Relaxed point defects in SrZnSO (P63mc)

Each is one defect in a periodic cell, named by the atoms that it adds and removes. Nearby atoms may have rearranged, and its site needn't be the most stable one. Unless it was free, the lattice is the bulk crystal's, which may come from another functional.

Sr in place of one S atom (O14S13Sr15Zn14, charge +3, atomic moments summing to 0.4 μB), loosely relaxed in r2SCAN+rVV10:
56
Lattice="9.7471 -3.3765 0 7.7977 6.753 0 0 0 11.4952" pbc="T T T"
Zn 5.819 3.38 0.048
Zn 9.709 3.447 0.026
Zn 13.586 3.395 0.023
Zn 3.992 -0.008 0.063
S 7.727 -2.229 0.83
S 1.924 1.135 0.776
S 13.582 1.141 0.84
S 9.692 1.186 0.83
S 5.869 1.137 0.917
S 7.744 4.532 0.873
S 11.679 4.518 0.882
Sr 9.651 -1.071 2.693
Sr 3.886 2.267 2.925
Sr 9.739 5.652 2.936
Sr 11.591 2.282 3.003
Sr 15.514 2.31 2.997
Sr 7.744 2.264 3.143
Sr 5.819 -1.092 3.151
O 7.911 -0.058 3.921
O 3.786 0.086 3.883
O 13.555 3.348 3.865
O 5.747 3.448 3.893
O 9.693 3.462 3.87
O 11.624 -0.094 4.041
O 9.775 -3.282 4.052
Sr 10.769 -1.728 5.635
Zn 12.532 0.62 5.555
Zn 7.664 5.702 5.569
Zn 3.949 -0.048 5.741
Zn 9.748 3.365 5.742
Zn 13.631 3.513 5.736
Zn 7.856 0.029 5.808
Zn 5.792 3.286 5.768
S 5.843 -1.067 6.589
S 15.459 2.193 6.641
S 7.775 2.312 6.575
S 3.812 2.251 6.683
S 11.706 2.368 6.652
S 9.712 5.663 6.667
Sr 7.723 -2.226 8.863
Sr 5.865 1.151 8.851
Sr 9.696 1.204 8.86
Sr 7.742 4.512 8.924
Sr 11.691 4.521 8.905
Sr 13.61 1.125 8.967
Sr 2 1.082 9.166
O 9.681 -3.339 9.596
O 7.796 0.018 9.606
O 11.606 0.017 9.594
O 9.721 3.43 9.644
O 13.622 3.388 9.642
O 3.987 -0.008 9.679
O 5.813 3.365 9.667
Zn 7.755 0.034 11.478
Zn 11.627 0.071 11.48
Zn 17.438 3.368 11.481

Sr in place of one S atom (O14S13Sr15Zn14, charge +1, atomic moments summing to 0.6 μB), relaxed in r2SCAN+rVV10:
56
Lattice="9.7471 -3.3765 0 7.7977 6.753 0 0 0 11.4952" pbc="T T T"
Zn 7.751 0.03 0.003
Zn 5.804 3.36 0.045
Zn 3.996 -0.038 0.06
S 1.918 1.125 0.772
S 9.688 1.188 0.85
S 13.579 1.154 0.829
S 7.716 -2.236 0.856
S 5.86 1.126 0.934
S 7.734 4.52 0.881
S 11.668 4.505 0.888
Sr 9.633 -1.085 2.751
Sr 3.895 2.291 2.916
Sr 11.603 2.289 3.046
Sr 9.727 5.66 2.992
Sr 15.493 2.309 3.085
Sr 7.795 2.228 3.232
Sr 5.822 -1.014 3.254
O 5.825 3.406 3.824
O 13.545 3.451 3.832
O 3.753 0.131 3.921
O 9.723 3.478 3.898
O 7.909 -0.059 3.959
O 11.606 -0.11 3.952
O 9.788 -3.248 4.063
Zn 12.832 0.715 5.315
Sr 10.939 -1.613 5.634
Zn 5.723 3.368 5.722
Zn 13.525 3.45 5.73
Zn 7.636 5.9 5.675
Zn 3.95 -0.031 5.794
Zn 9.687 3.345 5.784
Zn 8.19 -0.22 5.902
S 5.786 -1.125 6.578
S 11.615 2.28 6.632
S 7.693 2.369 6.555
S 15.432 2.247 6.67
S 9.687 5.676 6.681
S 3.823 2.184 6.753
Sr 7.745 -2.198 8.772
Sr 5.854 1.124 8.785
Sr 9.661 1.162 8.764
Sr 11.681 4.493 8.827
Sr 13.578 1.115 8.914
Sr 7.713 4.492 8.884
Sr 1.982 1.07 9.151
O 7.771 0.018 9.633
O 11.582 0.014 9.606
O 9.701 3.408 9.616
O 13.629 3.39 9.611
O 17.458 3.394 9.608
O 3.977 -0.038 9.678
O 5.78 3.341 9.663
Zn 11.611 0.074 11.489
Zn 9.702 3.444 11.492
Zn 13.59 3.414 11.489
Zn 17.417 3.355 11.489

Sr in place of one S atom (O14S13Sr15Zn14, charge -1, atomic moments summing to 0.4 μB), loosely relaxed in r2SCAN+rVV10:
56
Lattice="9.7471 -3.3765 0 7.7977 6.753 0 0 0 11.4952" pbc="T T T"
Zn 4.719 -0.341 0.064
S 7.674 -2.206 0.743
S 13.573 1.028 0.706
S 7.743 4.573 0.724
S 9.734 1.245 0.776
S 1.843 1.168 0.921
S 11.709 4.464 0.879
S 5.994 1.204 1.066
Sr 9.672 -1.139 2.934
Sr 15.474 2.146 2.895
Sr 11.679 2.389 3
Sr 9.639 5.699 3.135
Sr 3.764 2.286 3.223
Sr 5.88 -1.078 3.357
Sr 7.808 2.225 3.405
O 11.558 0.169 3.663
O 17.317 3.316 3.686
O 13.668 3.348 3.833
O 3.822 0.01 3.886
O 5.766 3.365 3.865
O 9.775 3.476 3.899
O 7.88 -0.04 4.002
Zn 10.811 0.422 5.405
Zn 8.977 -2.938 5.458
Zn 13.6 3.37 5.737
Zn 8.544 -0.497 5.841
Zn 3.888 -0.027 5.798
Zn 5.766 3.413 5.768
Zn 9.738 3.555 5.806
S 5.794 -1.162 6.511
S 3.878 2.194 6.603
S 15.41 2.181 6.639
S 11.667 2.349 6.553
S 7.79 2.489 6.55
S 9.756 5.746 6.694
Sr 10.871 -1.713 7.347
Sr 6.01 1.129 8.484
Sr 11.76 4.449 8.643
Sr 13.579 1.006 8.74
Sr 9.684 1.267 8.719
Sr 7.725 4.605 8.732
Sr 7.664 -2.195 8.764
O 9.818 -3.179 9.503
O 11.559 -0.234 9.479
O 5.827 3.295 9.54
O 9.731 3.531 9.541
O 7.833 0.065 9.601
O 13.604 3.254 9.552
O 4.464 -0.219 9.726
Sr 2.399 0.793 9.742
Zn 9.607 -3.273 11.435
Zn 11.536 0.014 11.422
Zn 5.849 3.323 11.415
Zn 13.584 3.276 11.429
Zn 9.696 3.493 11.42
Zn 7.823 0.106 11.471

Zn in place of one O atom (O13S14Sr14Zn15, charge +2), loosely relaxed in r2SCAN+rVV10:
56
Lattice="9.7471 -3.3765 0 7.7977 6.753 0 0 0 11.4952" pbc="T T T"
S 13.599 1.11 0.842
S 11.729 4.485 0.839
S 7.813 -2.223 0.874
S 5.822 1.133 0.857
S 9.752 1.122 0.871
S 1.956 1.16 0.882
S 7.794 4.524 0.857
Sr 15.362 2.31 2.829
Sr 9.958 5.7 2.832
Sr 7.786 2.128 2.885
Sr 5.867 -1.106 3.112
Sr 9.797 -1.099 3.09
Sr 3.993 2.341 3.186
Sr 11.553 2.316 3.195
O 7.857 -0.009 3.845
O 11.719 0.036 3.833
O 3.914 0.063 3.855
O 13.573 3.372 3.855
O 6.133 3.58 3.969
O 9.443 3.585 3.971
Zn 7.785 4.665 4.44
Zn 7.801 6.708 5.633
Zn 7.804 0.01 5.741
Zn 11.704 -0.016 5.735
Zn 3.888 -0.036 5.752
Zn 13.669 3.373 5.752
Zn 5.81 3.388 5.903
Zn 9.776 3.393 5.905
S 9.763 -1.213 6.443
S 5.863 -1.119 6.546
S 3.899 2.25 6.538
S 11.684 2.236 6.539
S 7.798 2.253 6.621
S 15.552 2.256 6.686
S 9.789 5.635 6.69
Sr 7.804 -2.242 8.811
Sr 1.95 1.128 8.811
Sr 5.844 1.122 8.825
Sr 9.738 1.125 8.814
Sr 13.629 1.126 8.856
Sr 7.798 4.519 8.89
Sr 11.711 4.506 8.853
O 9.753 -3.344 9.623
O 3.893 0.01 9.616
O 7.797 0.005 9.613
O 11.669 -0.005 9.604
O 5.837 3.37 9.613
O 9.758 3.361 9.618
O 13.668 3.383 9.615
Zn 9.76 -3.342 11.493
Zn 3.899 0.019 11.483
Zn 7.787 0.019 11.484
Zn 11.664 -0.001 11.479
Zn 5.828 3.382 11.484
Zn 9.753 3.373 11.489
Zn 13.669 3.376 11.482

Zn in place of one O atom (O13S14Sr14Zn15, charge +4), relaxed in r2SCAN+rVV10:
56
Lattice="9.7471 -3.3765 0 7.7977 6.753 0 0 0 11.4952" pbc="T T T"
Zn 11.712 0.012 0.026
Zn 13.664 3.394 0.004
S 5.815 1.138 0.793
S 9.768 1.149 0.821
S 7.795 4.574 0.833
S 7.83 -2.236 0.877
S 1.926 1.136 0.873
S 13.636 1.143 0.865
S 11.708 4.498 0.857
Sr 7.776 2.171 2.733
Sr 15.393 2.247 2.875
Sr 9.926 5.632 2.861
Sr 5.864 -1.084 3.004
Sr 9.774 -0.951 2.981
Sr 3.958 2.306 3.043
Sr 11.604 2.312 3.088
O 11.737 0.048 3.795
O 3.895 0.052 3.798
O 7.823 0.067 3.79
O 13.597 3.396 3.785
O 6.122 3.503 4.004
O 9.404 3.547 4.027
Zn 7.759 4.11 4.995
Zn 3.945 -0.009 5.676
Zn 11.725 -0.002 5.678
Zn 7.723 0.056 5.666
Zn 13.644 3.476 5.66
Zn 5.613 3.197 5.868
Zn 9.95 3.24 5.892
Zn 9.785 -3.27 6.355
S 15.687 2.248 6.371
S 5.851 -1.096 6.543
S 9.733 -1.052 6.457
S 9.722 5.627 6.461
S 3.797 2.19 6.61
S 11.811 2.224 6.565
S 7.793 2.279 6.641
Sr 7.753 -2.19 8.845
Sr 11.719 4.512 8.843
Sr 5.833 1.128 8.903
Sr 9.769 1.131 8.894
Sr 1.978 1.168 8.919
Sr 13.64 1.154 8.883
Sr 7.801 4.495 8.93
O 9.725 -3.331 9.523
O 3.882 -0.015 9.619
O 7.807 0.025 9.617
O 11.721 0.025 9.649
O 5.833 3.398 9.603
O 9.774 3.394 9.604
O 13.658 3.401 9.628
Zn 9.733 -3.315 11.413
Zn 3.881 -0.008 11.491
Zn 7.797 0.007 11.487
Zn 5.826 3.401 11.475
Zn 9.774 3.419 11.474

Zn in place of one O atom (O13S14Sr14Zn15, charge -2), loosely relaxed in r2SCAN+rVV10:
56
Lattice="9.7471 -3.3765 0 7.7977 6.753 0 0 0 11.4952" pbc="T T T"
Zn 9.749 -3.373 0.594
S 9.832 1.143 0.635
S 13.651 1.151 0.717
S 11.731 4.478 0.726
S 7.573 -2.039 0.839
S 2.211 1.22 0.793
S 7.804 4.141 0.755
S 5.832 1.138 0.987
Sr 9.94 5.395 2.819
Sr 15.404 2.106 2.856
Sr 9.664 -0.456 3.022
Sr 11.84 2.28 2.992
Sr 5.942 -1.105 3.213
Sr 3.732 2.112 3.196
Zn 9.787 -3.126 3.262
Sr 7.687 2.53 3.313
O 3.867 -0.159 3.904
O 11.713 0.138 3.93
O 9.908 3.248 3.859
O 5.562 3.386 3.914
O 13.696 3.371 3.906
O 7.696 0.258 3.989
Zn 7.817 5.706 5.231
Zn 3.822 -0.097 5.795
Zn 11.581 -0.021 5.821
Zn 13.723 3.346 5.8
Zn 5.718 3.448 5.803
Zn 9.811 3.413 5.756
Zn 7.858 0.054 5.872
S 5.864 -1.13 6.581
S 3.817 2.195 6.583
S 11.738 2.266 6.612
S 7.768 2.374 6.589
S 9.706 -1.021 6.74
S 15.583 2.241 6.739
S 9.771 5.576 6.746
Sr 5.841 1.134 8.67
Sr 13.637 1.11 8.783
Sr 9.744 1.157 8.807
Sr 11.763 4.507 8.775
Sr 7.906 -2.228 8.979
Sr 1.888 1.056 8.967
Sr 7.768 4.576 9.039
O 11.697 -0.014 9.524
O 9.798 3.432 9.513
O 13.702 3.364 9.54
O 3.967 -0.002 9.573
O 7.752 0.09 9.591
O 5.796 3.314 9.573
O 9.739 -3.364 10.058
Zn 11.756 -0.036 11.408
Zn 9.795 3.356 11.393
Zn 13.681 3.421 11.421
Zn 4.027 0.044 11.457
Zn 7.704 0.132 11.475
Zn 5.813 3.23 11.457

Zn in place of one O atom (O13S14Sr14Zn15, charge -4), loosely relaxed in r2SCAN+rVV10:
56
Lattice="9.7471 -3.3765 0 7.7977 6.753 0 0 0 11.4952" pbc="T T T"
Zn 7.772 6.657 0.565
S 2.286 1.213 0.75
S 7.79 4.02 0.746
S 7.415 -2.01 0.823
S 9.837 1.046 0.763
S 13.663 1.197 0.79
S 5.786 1.083 0.903
S 11.568 4.482 0.918
Sr 9.833 -1.161 2.792
Sr 15.611 2.117 2.788
Sr 7.886 2.075 2.996
Sr 9.643 5.68 2.972
Sr 3.881 2.191 3.068
Sr 11.709 2.399 3.248
Sr 5.898 -1.189 3.252
O 11.712 0.154 3.548
O 5.917 3.215 3.574
O 3.87 -0.108 3.791
O 9.662 3.444 3.807
O 7.964 -0.181 3.888
O 13.842 3.268 3.898
Zn 10.735 -2.413 5.419
Zn 7.35 5.781 5.417
Zn 11.815 -0.224 5.457
Zn 6.271 3.495 5.463
Zn 8.941 3.767 5.558
Zn 3.764 0.178 5.681
Zn 7.94 -0.28 5.797
Zn 13.705 3.242 5.817
S 5.73 -1.122 6.433
S 11.704 2.106 6.411
S 4.236 2.452 6.354
S 7.873 1.953 6.583
S 9.715 5.716 6.776
S 9.519 -1.27 7.128
S 15.491 2.588 7.092
Sr 11.694 4.442 8.543
Sr 5.81 1.103 8.603
Sr 9.774 1.122 8.747
Sr 13.595 1.098 8.696
Sr 7.714 4.525 9.011
Sr 1.845 1.021 9.094
Sr 7.77 -2.24 9.273
O 3.961 -0.12 9.532
O 9.795 3.397 9.52
O 11.705 -0.027 9.584
O 7.745 0.168 9.61
O 5.733 3.277 9.566
O 13.474 3.331 9.617
O 7.756 6.681 10.069
Zn 4.022 -0.109 11.423
Zn 9.798 3.28 11.406
Zn 11.819 -0.008 11.47
Zn 7.721 0.166 11.487
Zn 5.746 3.227 11.455
Zn 13.458 3.434 11.493

Zn in place of one O atom (O13S14Sr14Zn15, charge +3, atomic moments summing to 0.5 μB), loosely relaxed in r2SCAN+rVV10:
56
Lattice="9.7471 -3.3765 0 7.7977 6.753 0 0 0 11.4952" pbc="T T T"
Zn 13.672 3.393 0.009
S 5.819 1.138 0.812
S 9.765 1.14 0.838
S 7.797 4.547 0.834
S 7.819 -2.221 0.884
S 13.623 1.132 0.86
S 1.942 1.158 0.891
S 11.712 4.509 0.85
Sr 7.775 2.161 2.796
Sr 15.43 2.286 2.885
Sr 9.886 5.677 2.882
Sr 9.78 -1.035 3.048
Sr 5.858 -1.093 3.057
Sr 3.974 2.319 3.117
Sr 11.604 2.318 3.132
O 7.829 0.041 3.798
O 11.729 0.049 3.807
O 3.888 0.05 3.829
O 13.609 3.384 3.828
O 6.116 3.545 4.005
O 9.456 3.547 4.003
Zn 7.787 4.318 4.816
Zn 3.927 -0.022 5.715
Zn 7.752 0.042 5.681
Zn 11.704 -0.018 5.697
Zn 13.663 3.425 5.713
Zn 7.801 6.719 5.84
Zn 5.669 3.315 5.91
Zn 9.912 3.315 5.909
S 9.736 -1.171 6.407
S 5.857 -1.104 6.549
S 3.835 2.214 6.581
S 11.763 2.213 6.571
S 7.794 2.307 6.594
S 15.587 2.25 6.584
S 9.762 5.623 6.585
Sr 7.791 -2.223 8.811
Sr 1.945 1.144 8.835
Sr 9.751 1.133 8.838
Sr 5.836 1.125 8.861
Sr 13.629 1.141 8.886
Sr 7.802 4.516 8.917
Sr 11.729 4.514 8.861
O 9.739 -3.334 9.598
O 3.874 0.009 9.613
O 7.806 0.012 9.603
O 11.685 0.004 9.618
O 5.836 3.386 9.602
O 9.774 3.38 9.602
O 13.674 3.397 9.634
Zn 9.747 -3.317 11.47
Zn 3.875 0.023 11.484
Zn 7.799 0.011 11.475
Zn 11.693 0.002 11.492
Zn 5.826 3.397 11.474
Zn 9.771 3.403 11.475

Zn in place of one O atom (O13S14Sr14Zn15, charge +1, atomic moments summing to 0.5 μB), loosely relaxed in r2SCAN+rVV10:
56
Lattice="9.7471 -3.3765 0 7.7977 6.753 0 0 0 11.4952" pbc="T T T"
Zn 13.662 3.393 0.025
S 5.824 1.129 0.822
S 9.761 1.136 0.812
S 7.795 4.533 0.845
S 7.811 -2.229 0.89
S 13.635 1.124 0.87
S 1.949 1.15 0.89
S 11.702 4.512 0.862
Sr 7.78 2.139 2.842
Sr 15.474 2.279 2.979
Sr 9.854 5.659 2.968
Sr 5.869 -1.114 3.116
Sr 9.778 -1.033 3.075
Sr 11.623 2.3 3.129
Sr 3.948 2.29 3.151
O 3.91 0.021 3.848
O 7.827 0.029 3.849
O 11.721 0.049 3.846
O 13.602 3.373 3.865
O 6.008 3.415 3.951
O 9.562 3.411 3.954
Zn 7.79 4.381 4.699
Zn 0.029 -0.007 5.307
Zn 3.906 -0.026 5.748
Zn 11.644 -0.008 5.744
Zn 7.827 0.055 5.748
Zn 13.665 3.399 5.765
Zn 5.695 3.406 5.891
Zn 9.882 3.395 5.893
S 9.733 -1.127 6.535
S 5.872 -1.09 6.555
S 3.846 2.243 6.571
S 11.726 2.235 6.593
S 7.791 2.315 6.599
S 9.825 5.653 6.648
S 15.52 2.28 6.655
Sr 7.798 -2.238 8.781
Sr 1.935 1.139 8.788
Sr 5.84 1.137 8.829
Sr 9.745 1.133 8.833
Sr 7.8 4.545 8.818
Sr 11.716 4.529 8.837
Sr 13.644 1.154 8.854
O 9.743 -3.337 9.618
O 3.882 0.027 9.617
O 7.791 0.005 9.602
O 11.697 0.003 9.61
O 5.855 3.392 9.604
O 9.753 3.398 9.6
O 13.662 3.404 9.649
Zn 9.751 -3.336 11.489
Zn 3.874 0.019 11.49
Zn 7.786 -0.005 11.474
Zn 11.71 -0.004 11.485
Zn 5.839 3.398 11.478
Zn 9.754 3.413 11.473

Zn in place of one O atom (O13S14Sr14Zn15, charge -1, atomic moments summing to 0.4 μB), relaxed in r2SCAN+rVV10:
56
Lattice="9.7471 -3.3765 0 7.7977 6.753 0 0 0 11.4952" pbc="T T T"
S 7.802 -2.245 0.832
S 1.917 1.122 0.824
S 13.616 1.099 0.771
S 9.706 1.17 0.801
S 7.777 4.504 0.845
S 11.714 4.531 0.781
S 5.838 1.142 0.904
Sr 15.445 2.129 2.942
Sr 9.725 -0.935 2.959
Sr 11.748 2.327 2.967
Sr 9.83 5.568 3.004
Sr 5.942 -1.136 3.091
Sr 3.693 2.139 3.182
Sr 7.752 2.378 3.264
O 3.996 -0.145 3.828
O 11.619 0.191 3.812
O 5.601 3.303 3.812
O 9.869 3.345 3.833
O 7.826 0.062 3.881
O 13.685 3.37 3.852
Zn 1.095 0.79 5.124
Zn 7.653 5.376 5.132
Zn 3.861 -0.002 5.718
Zn 11.636 0.056 5.712
Zn 5.789 3.435 5.71
Zn 9.752 3.401 5.729
Zn 13.632 3.363 5.748
Zn 7.812 -0.014 5.782
S 5.832 -1.125 6.562
S 7.766 2.23 6.564
S 3.884 2.285 6.568
S 11.684 2.277 6.611
S 9.722 -1.007 6.7
S 15.457 2.254 6.707
S 9.831 5.577 6.719
Sr 5.832 1.135 8.726
Sr 7.8 -2.235 8.772
Sr 1.927 1.131 8.783
Sr 13.624 1.115 8.822
Sr 9.714 1.159 8.824
Sr 7.766 4.517 8.761
Sr 11.705 4.519 8.841
O 3.903 0.043 9.607
O 7.751 0.019 9.609
O 11.652 -0.002 9.601
O 5.847 3.352 9.6
O 9.721 3.424 9.604
O 13.662 3.379 9.601
O 17.531 3.376 9.599
Zn 7.736 0.037 11.486
Zn 11.64 0.002 11.477
Zn 3.931 0.059 11.486
Zn 5.847 3.334 11.478
Zn 9.73 3.418 11.482
Zn 13.661 3.384 11.475
Zn 17.531 3.367 11.476

Zn in place of one O atom (O13S14Sr14Zn15, charge -3, atomic moments summing to 0.5 μB), relaxed in r2SCAN+rVV10:
56
Lattice="9.7471 -3.3765 0 7.7977 6.753 0 0 0 11.4952" pbc="T T T"
Zn 7.755 6.706 0.515
S 7.468 -2.004 0.757
S 9.806 1.053 0.768
S 13.64 1.192 0.761
S 2.244 1.262 0.765
S 7.783 4.018 0.82
S 11.607 4.487 0.794
S 5.79 1.123 0.961
Sr 9.735 -1.115 2.777
Sr 15.573 2.139 2.785
Sr 9.693 5.59 2.85
Sr 11.751 2.302 3.032
Sr 5.894 -1.175 3.141
Sr 3.727 2.154 3.189
Sr 7.792 2.245 3.249
O 5.677 3.298 3.726
O 3.902 -0.178 3.784
O 11.551 0.12 3.783
O 9.838 3.379 3.832
O 7.887 -0.095 3.884
O 13.775 3.295 3.856
Zn 1.091 0.76 5.184
Zn 7.611 5.44 5.229
Zn 5.942 3.549 5.619
Zn 3.683 0.041 5.666
Zn 11.613 -0.049 5.686
Zn 9.722 3.392 5.728
Zn 7.854 -0.132 5.788
Zn 13.717 3.345 5.757
S 5.775 -1.122 6.507
S 7.823 2.147 6.533
S 11.698 2.237 6.529
S 3.963 2.35 6.494
S 9.729 -1.11 6.811
S 9.725 5.524 6.81
S 15.504 2.382 6.885
Sr 5.821 1.127 8.622
Sr 9.74 1.141 8.768
Sr 13.621 1.11 8.77
Sr 11.715 4.484 8.758
Sr 1.893 1.05 9.016
Sr 7.743 4.531 9.034
Sr 7.835 -2.238 9.081
O 11.675 -0.003 9.541
O 3.972 -0.032 9.569
O 7.749 0.128 9.577
O 5.766 3.291 9.589
O 9.773 3.373 9.558
O 13.603 3.35 9.583
O 7.783 6.723 9.996
Zn 11.762 0.015 11.43
Zn 9.759 3.258 11.443
Zn 4.009 -0.004 11.463
Zn 7.673 0.179 11.467
Zn 5.751 3.234 11.481
Zn 13.541 3.434 11.467

Zn in place of one S atom (O14S13Sr14Zn15, charge +2), relaxed in r2SCAN+rVV10:
56
Lattice="9.7471 -3.3765 0 7.7977 6.753 0 0 0 11.4952" pbc="T T T"
Zn 3.954 -0.004 0.036
Zn 13.599 3.349 0.037
Zn 5.84 3.389 0.032
Zn 9.734 3.428 0.036
S 7.776 -2.262 0.803
S 1.967 1.117 0.802
S 9.74 1.147 0.811
S 5.883 1.129 0.861
S 13.621 1.106 0.864
S 7.786 4.526 0.861
S 11.694 4.509 0.872
Sr 9.748 -1.124 2.86
Sr 5.864 -1.149 3.046
Sr 3.894 2.239 3.047
Sr 11.666 2.257 3.049
Sr 15.583 2.27 3.049
Sr 9.77 5.657 3.048
Sr 7.802 2.262 3.056
O 9.749 -3.284 3.931
O 3.933 -0.001 3.857
O 7.88 -0.037 3.921
O 11.62 -0.044 3.921
O 5.84 3.388 3.866
O 9.734 3.406 3.858
O 13.625 3.357 3.852
Zn 3.882 -0.019 5.73
Zn 7.418 0.221 5.695
Zn 12.079 0.217 5.697
Zn 5.834 3.391 5.744
Zn 9.785 3.351 5.73
Zn 13.653 3.399 5.724
Zn 7.804 6.299 5.699
Zn 9.751 -1.129 6.076
S 5.83 -1.135 6.628
S 3.914 2.232 6.626
S 7.8 2.287 6.618
S 11.716 2.269 6.633
S 15.563 2.255 6.63
S 9.774 5.606 6.624
Sr 7.742 -2.27 8.917
Sr 1.997 1.096 8.914
Sr 5.865 1.137 8.888
Sr 13.639 1.112 8.896
Sr 9.751 1.185 8.915
Sr 7.78 4.516 8.889
Sr 11.693 4.504 8.898
O 9.741 -3.346 9.585
O 3.939 -0.005 9.648
O 7.824 -0.004 9.589
O 11.672 -0.015 9.59
O 5.846 3.382 9.646
O 9.732 3.417 9.647
O 13.616 3.353 9.648
Zn 9.744 -3.373 11.474
Zn 7.802 0.002 11.479
Zn 11.694 0.001 11.479

Zn in place of one S atom (O14S13Sr14Zn15, charge -2), relaxed in r2SCAN+rVV10:
56
Lattice="9.7471 -3.3765 0 7.7977 6.753 0 0 0 11.4952" pbc="T T T"
S 5.858 1.123 0.844
S 13.636 1.123 0.832
S 7.797 4.509 0.82
S 11.698 4.508 0.831
S 7.794 -2.244 0.88
S 1.946 1.13 0.883
S 9.747 1.12 0.893
Sr 5.848 -1.091 3.135
Sr 3.895 2.249 3.123
Sr 7.807 2.236 3.13
Sr 11.733 2.231 3.134
Sr 15.592 2.248 3.104
Sr 9.721 5.594 3.101
Sr 9.758 -1.132 3.24
O 3.854 -0.01 3.837
O 9.773 3.342 3.845
O 5.854 3.372 3.818
O 13.664 3.414 3.842
O 7.77 0.023 3.918
O 11.75 0.015 3.918
O 7.789 6.686 3.868
Zn 3.808 -0.024 5.742
Zn 5.86 3.387 5.725
Zn 13.659 3.454 5.749
Zn 9.728 -3.323 5.82
Zn 9.796 3.336 5.751
Zn 11.689 -0.056 5.882
Zn 7.825 -0.011 5.883
Zn 9.747 -1.114 6.517
S 5.719 -1.087 6.577
S 4.043 2.199 6.569
S 15.484 2.183 6.567
S 11.78 2.35 6.577
S 7.784 2.395 6.576
S 9.763 5.523 6.581
Sr 7.794 -2.241 8.664
Sr 1.956 1.136 8.665
Sr 9.744 1.134 8.676
Sr 5.885 1.124 8.783
Sr 13.618 1.102 8.778
Sr 7.781 4.543 8.79
Sr 11.692 4.507 8.807
O 9.747 -3.318 9.604
O 3.894 0.032 9.6
O 7.834 -0.014 9.615
O 11.659 -0.017 9.613
O 5.842 3.378 9.607
O 9.726 3.368 9.601
O 13.668 3.373 9.593
Zn 9.747 -3.327 11.485
Zn 3.887 0.026 11.485
Zn 7.827 -0.008 11.491
Zn 11.665 -0.015 11.491
Zn 5.844 3.379 11.492
Zn 9.745 3.355 11.485
Zn 13.659 3.391 11.477

Zn in place of one S atom (O14S13Sr14Zn15, charge -4), loosely relaxed in r2SCAN+rVV10:
56
Lattice="9.7471 -3.3765 0 7.7977 6.753 0 0 0 11.4952" pbc="T T T"
Zn 9.749 -3.365 0.06
Zn 7.825 0.007 0.052
Zn 11.693 -0.007 0.053
S 5.828 1.135 0.834
S 13.681 1.125 0.847
S 11.697 4.503 0.803
S 7.796 -2.251 0.896
S 1.947 1.117 0.907
S 9.757 1.153 0.882
S 7.783 4.471 0.857
Sr 5.824 -1.093 3.066
Sr 3.915 2.234 3.095
Sr 7.813 2.27 3.105
Sr 11.736 2.256 3.084
Sr 15.576 2.265 3.107
Sr 9.724 5.607 3.083
Sr 9.75 -1.13 3.39
O 3.852 -0.016 3.832
O 7.681 0.067 3.78
O 11.818 0.058 3.783
O 5.852 3.384 3.815
O 9.789 3.356 3.834
O 13.652 3.433 3.835
O 7.79 6.631 3.83
Zn 7.933 -0.091 5.743
Zn 11.577 -0.118 5.747
Zn 3.81 -0.018 5.743
Zn 9.805 3.333 5.746
Zn 5.86 3.375 5.726
Zn 13.659 3.465 5.746
Zn 9.727 -3.226 5.794
S 11.784 2.328 6.544
S 7.794 2.373 6.543
S 5.724 -1.085 6.561
S 4.034 2.201 6.556
S 15.481 2.178 6.555
S 9.763 5.525 6.566
Zn 9.75 -1.114 6.678
Sr 7.848 -2.221 8.708
Sr 1.898 1.147 8.72
Sr 5.885 1.11 8.738
Sr 9.753 1.068 8.703
Sr 13.62 1.096 8.737
Sr 7.782 4.527 8.732
Sr 11.701 4.496 8.764
O 3.917 0.009 9.575
O 13.655 3.348 9.578
O 5.847 3.369 9.584
O 9.722 3.383 9.57
O 7.788 0.013 9.669
O 11.719 0.004 9.67
O 7.791 6.711 9.679
Zn 3.865 0.04 11.461
Zn 5.849 3.377 11.474
Zn 9.733 3.361 11.455
Zn 13.683 3.387 11.464

Zn in place of one S atom (O14S13Sr14Zn15, charge +1, atomic moments summing to 0.5 μB), loosely relaxed in r2SCAN+rVV10:
56
Lattice="9.7471 -3.3765 0 7.7977 6.753 0 0 0 11.4952" pbc="T T T"
Zn 3.934 -0.004 0.022
Zn 13.607 3.345 0.035
Zn 5.849 3.379 0.014
Zn 9.738 3.404 0.025
S 7.778 -2.265 0.816
S 1.958 1.108 0.816
S 5.87 1.118 0.842
S 9.749 1.125 0.812
S 13.629 1.093 0.843
S 7.789 4.51 0.852
S 11.693 4.506 0.858
Sr 9.743 -1.145 2.969
Sr 11.681 2.253 3.042
Sr 5.865 -1.136 3.077
Sr 3.89 2.231 3.052
Sr 15.588 2.24 3.085
Sr 7.788 2.256 3.055
Sr 9.759 5.619 3.085
O 9.749 -3.365 3.889
O 3.921 -0.006 3.854
O 7.85 -0.011 3.899
O 11.651 -0.026 3.887
O 5.82 3.358 3.859
O 9.737 3.359 3.856
O 13.629 3.363 3.856
Zn 3.894 -0.019 5.733
Zn 7.652 0.224 5.743
Zn 11.945 0.22 5.703
Zn 5.789 3.411 5.74
Zn 9.754 3.371 5.736
Zn 13.669 3.402 5.736
Zn 7.83 6.618 5.777
Zn 9.74 -1.12 6.353
S 5.896 -1.104 6.59
S 3.849 2.237 6.606
S 15.561 2.24 6.599
S 11.717 2.3 6.622
S 7.75 2.353 6.609
S 9.805 5.578 6.602
Sr 7.78 4.517 8.848
Sr 7.757 -2.289 8.878
Sr 1.981 1.075 8.872
Sr 5.869 1.134 8.851
Sr 13.636 1.102 8.864
Sr 9.738 1.183 8.871
Sr 11.701 4.502 8.867
O 9.741 -3.362 9.601
O 3.935 -0.003 9.631
O 7.819 -0.017 9.586
O 11.661 -0.029 9.577
O 13.626 3.347 9.644
O 5.848 3.376 9.625
O 9.736 3.414 9.635
Zn 7.806 -0.003 11.477
Zn 11.692 -0.018 11.469
Zn 7.792 6.748 11.487
